Relaxed crystal structures

CuSiO3 (Pmma), relaxed in r2SCAN+rVV10:
{"group": "Pmma", "cell": {"a": 8.578, "b": 2.833, "c": 4.613}, "sites": [["Cu", "2d", 0, 0.5, 0.5], ["Si", "2e", 0.25, 0, 0.0875], ["O", "2f", 0.25, 0.5, 0.8986], ["O", "4i", 0.0937, 0, 0.2835]]}

CuPdSi2O6 (Pmna), relaxed in r2SCAN+U+rVV10:
{"group": "Pmna", "cell": {"a": 5.759, "b": 5.329, "c": 7.606}, "sites": [["Cu", "2a", 0, 0, 0], ["Pd", "2b", 0.5, 0, 0], ["Si", "4g", 0.25, 0.3988, 0.25], ["O", "4h", 0, 0.5506, 0.2529], ["O", "8i", 0.2407, 0.2268, 0.0726]]}

CuSe2O5 (C2/c), relaxed in r2SCAN+U+rVV10:
{"group": "C2/c", "cell": {"a": 12.281, "b": 4.876, "c": 7.797, "beta": 112.48}, "sites": [["Cu", "4a", 0, 0, 0], ["Se", "8f", 0.1422, 0.4425, 0.3334], ["O", "8f", 0.1268, 0.2327, 0.1566], ["O", "8f", 0.1276, 0.2294, 0.4931], ["O", "4e", 0, 0.6237, 0.25]]}

CuMgSe4O10 (P-1), relaxed in r2SCAN+U+rVV10:
{"group": "P-1", "cell": {"a": 6.788, "b": 4.658, "c": 8.215, "alpha": 96.68, "beta": 114.94, "gamma": 67.01}, "sites": [["Cu", "1a", 0, 0, 0], ["Mg", "1b", 0, 0, 0.5], ["Se", "2i", 0.2807, 0.3155, 0.3502], ["Se", "2i", 0.7041, 0.5966, 0.1795], ["O", "2i", 0.2407, 0.1473, 0.155], ["O", "2i", 0.7432, 0.3592, 0.0162], ["O", "2i", 0.2555, 0.0772, 0.471], ["O", "2i", 0.7327, 0.3565, 0.3291], ["O", "2i", -0.0086, 0.651, 0.2895]]}

CuMgTe2Se2O10 (P-1), relaxed in r2SCAN+U+rVV10:
{"group": "P-1", "cell": {"a": 6.596, "b": 4.667, "c": 8.152, "alpha": 92.73, "beta": 112.51, "gamma": 69.01}, "sites": [["Cu", "1a", 0, 0, 0], ["Mg", "1b", 0, 0, 0.5], ["Te", "2i", 0.3544, 0.2878, 0.346], ["Se", "2i", 0.7394, 0.6006, 0.1713], ["O", "2i", 0.2762, 0.028, 0.1792], ["O", "2i", 0.7874, 0.4156, -0.001], ["O", "2i", 0.3034, 0.0773, 0.5186], ["O", "2i", 0.7563, 0.3145, 0.2986], ["O", "2i", 1.0163, 0.6376, 0.2971]]}

CuMgTeSe3O10 (P1), relaxed in r2SCAN+U+rVV10:
{"group": "P1", "cell": {"a": 6.717, "b": 4.756, "c": 8.043, "alpha": 95.2, "beta": 113.89, "gamma": 67.5}, "sites": [["Cu", "1a", 0, 0, 0], ["Mg", "1a", -0.0048, 0.0017, 0.4986], ["Te", "1a", 0.3118, 0.3202, 0.3589], ["Se", "1a", 0.6997, 0.6967, 0.6536], ["Se", "1a", 0.7073, 0.5969, 0.1712], ["Se", "1a", 0.278, 0.3988, 0.8247], ["O", "1a", 0.2557, 0.1075, 0.1539], ["O", "1a", 0.7455, 0.8794, 0.8421], ["O", "1a", 0.7495, 0.3707, 0.006], ["O", "1a", 0.2449, 0.6207, 0.9933], ["O", "1a", 0.2688, 0.0741, 0.498], ["O", "1a", 0.7244, 0.9201, 0.5149], ["O", "1a", 0.7371, 0.3525, 0.3238], ["O", "1a", 0.2494, 0.6444, 0.674], ["O", "1a", 0.9864, 0.6576, 0.2834], ["O", "1a", -0.013, 0.3605, 0.7138]]}

CaCuSe4O10 (P-1), relaxed in r2SCAN+U+rVV10:
{"group": "P-1", "cell": {"a": 7.081, "b": 4.882, "c": 8.419, "alpha": 96.49, "beta": 116.19, "gamma": 64.26}, "sites": [["Cu", "1a", 0, 0, 0], ["Ca", "1b", 0, 0, 0.5], ["Se", "2i", 0.2673, 0.3018, 0.3239], ["Se", "2i", 0.6927, 0.6099, 0.1628], ["O", "2i", 0.2157, 0.182, 0.121], ["O", "2i", 0.7435, 0.3222, 0.0339], ["O", "2i", 0.2536, 0.046, 0.427], ["O", "2i", 0.7007, 0.4435, 0.3276], ["O", "2i", 0.98, 0.6323, 0.2759]]}

CuNiTeSe3O10 (P1), relaxed in r2SCAN+U+rVV10:
{"group": "P1", "cell": {"a": 6.753, "b": 4.66, "c": 8.119, "alpha": 95.69, "beta": 114.54, "gamma": 67.53}, "sites": [["Cu", "1a", 0, 0, 0], ["Ni", "1a", -0.005, 0.0002, 0.5008], ["Te", "1a", 0.3077, 0.3261, 0.3628], ["Se", "1a", 0.7055, 0.6857, 0.652], ["Se", "1a", 0.7032, 0.5996, 0.177], ["Se", "1a", 0.2848, 0.391, 0.8221], ["O", "1a", 0.2494, 0.1228, 0.1523], ["O", "1a", 0.7519, 0.8634, 0.8435], ["O", "1a", 0.747, 0.3618, 0.0157], ["O", "1a", 0.2484, 0.6287, 0.9843], ["O", "1a", 0.2696, 0.0595, 0.494], ["O", "1a", 0.7245, 0.9244, 0.5181], ["O", "1a", 0.7299, 0.3579, 0.3309], ["O", "1a", 0.2586, 0.6308, 0.6679], ["O", "1a", 0.9815, 0.664, 0.2892], ["O", "1a", -0.0047, 0.347, 0.7111]]}

CuMgTeSe3O10 (P1), relaxed in r2SCAN+U+rVV10:
{"group": "P1", "cell": {"a": 6.829, "b": 4.656, "c": 8.256, "alpha": 96.51, "beta": 115.96, "gamma": 66.03}, "sites": [["Cu", "1a", 0, 0, 0], ["Mg", "1a", 0.0023, 0.0097, 0.5006], ["Se", "1a", 0.2801, 0.3257, 0.3544], ["Se", "1a", 0.7315, 0.675, 0.6518], ["Te", "1a", 0.6667, 0.6497, 0.1653], ["Se", "1a", 0.3179, 0.3908, 0.8227], ["O", "1a", 0.233, 0.1561, 0.1575], ["O", "1a", 0.7736, 0.8298, 0.8507], ["O", "1a", 0.727, 0.3464, 0.0048], ["O", "1a", 0.277, 0.64, 0.9869], ["O", "1a", 0.2595, 0.0845, 0.4763], ["O", "1a", 0.7545, 0.9243, 0.537], ["O", "1a", 0.7194, 0.3733, 0.336], ["O", "1a", 0.2794, 0.6397, 0.6734], ["O", "1a", 0.9971, 0.6636, 0.2918], ["O", "1a", 0.0264, 0.3435, 0.7171]]}

CuMgTeSe3O10 (P1), relaxed in r2SCAN+rVV10:
{"group": "P1", "cell": {"a": 6.721, "b": 4.755, "c": 8.06, "alpha": 95.48, "beta": 113.98, "gamma": 67.42}, "sites": [["Cu", "1a", 0, 0, 0], ["Mg", "1a", -0.005, 0.0023, 0.4988], ["Te", "1a", 0.3116, 0.3199, 0.3594], ["Se", "1a", 0.6998, 0.6975, 0.6531], ["Se", "1a", 0.7076, 0.5958, 0.1721], ["Se", "1a", 0.2777, 0.4004, 0.8238], ["O", "1a", 0.2545, 0.108, 0.1535], ["O", "1a", 0.7466, 0.8793, 0.8424], ["O", "1a", 0.7511, 0.3702, 0.0065], ["O", "1a", 0.2435, 0.6212, 0.993], ["O", "1a", 0.2688, 0.0739, 0.4977], ["O", "1a", 0.7241, 0.9211, 0.5152], ["O", "1a", 0.7364, 0.351, 0.3231], ["O", "1a", 0.2498, 0.6466, 0.6748], ["O", "1a", 0.9864, 0.6566, 0.2855], ["O", "1a", -0.0131, 0.3618, 0.7118]]}

CuMgTeSe3O10 (P-1), relaxed in r2SCAN+U+rVV10:
{"group": "P-1", "cell": {"a": 6.839, "b": 10.577, "c": 5.926, "alpha": 90.79, "beta": 91.16, "gamma": 88.17}, "sites": [["Cu", "2i", -0.0026, 0.0578, 0.2483], ["Mg", "2i", 0.4929, 0.4376, 0.7476], ["Te", "2i", 0.3827, 0.1628, 0.4906], ["Se", "2i", 0.1373, 0.3534, 0.0311], ["Se", "2i", 0.6332, 0.1526, 0.9742], ["Se", "2i", 0.8723, 0.346, 0.4784], ["O", "2i", 0.1629, 0.0635, 0.5146], ["O", "2i", 0.3365, 0.4437, 0.0483], ["O", "2i", 0.8496, 0.0656, 0.9609], ["O", "2i", 0.6542, 0.4256, 0.4498], ["O", "2i", 0.2955, 0.3046, 0.6488], ["O", "2i", 0.2165, 0.2188, 0.1542], ["O", "2i", 0.684, 0.2845, 0.8368], ["O", "2i", 0.8244, 0.2117, 0.3398], ["O", "2i", 0.4987, 0.0686, 0.766], ["O", "2i", 0.0043, 0.4326, 0.2631]]}

CuMgTeSe3O10 (P-1), relaxed in r2SCAN+U+rVV10:
{"group": "P-1", "cell": {"a": 13.314, "b": 4.722, "c": 8.107, "alpha": 94.66, "beta": 112.93, "gamma": 67.98}, "sites": [["Cu", "2i", 0.2499, -0.0107, 0.0006], ["Mg", "2i", 0.2523, -0.0103, 0.5008], ["Te", "2i", 0.4181, 0.2998, 0.3518], ["Se", "2i", 0.3881, 0.3924, 0.8284], ["Se", "2i", 0.1123, 0.5843, 0.1784], ["Se", "2i", 0.1014, 0.6946, 0.6502], ["O", "2i", 0.3841, 0.0579, 0.167], ["O", "2i", 0.3688, 0.5943, 1.0007], ["O", "2i", 0.3985, 0.0676, 0.5133], ["O", "2i", 0.3771, 0.6568, 0.6908], ["O", "2i", 0.2529, 0.6363, 0.2905], ["O", "2i", 0.2452, 0.3496, 0.7132], ["O", "2i", 0.1215, 0.8889, 0.8322], ["O", "2i", 0.1321, 0.3752, 0.0077], ["O", "2i", 0.1185, 0.8984, 0.5108], ["O", "2i", 0.1273, 0.3262, 0.3224]]}
